Relaxed crystal structures

InTaN2 (I-42d), relaxed in r2SCAN:
{"group": "I-42d", "cell": {"a": 5.822, "c": 8.778}, "sites": [["Ta", "4a", 0, 0, 0], ["In", "4b", 0, 0, 0.5], ["N", "8d", 0.1091, 0.25, 0.125]]}

LaBiN2 (C2/c), relaxed in r2SCAN:
{"group": "C2/c", "cell": {"a": 7.652, "b": 7.436, "c": 6.361, "beta": 126.47}, "sites": [["Bi", "4e", 0, 0.1062, 0.25], ["La", "4e", 0, 0.6281, 0.25], ["N", "8f", 0.229, 0.0874, 0.7713]]}

LiLaN2 (Amm2), relaxed in r2SCAN:
{"group": "Amm2", "cell": {"a": 3.651, "b": 4.573, "c": 6.194}, "sites": [["La", "2a", 0, 0, 0], ["Li", "2b", 0.5, 0, 0.5698], ["N", "4e", 0.5, 0.1628, 0.271]]}
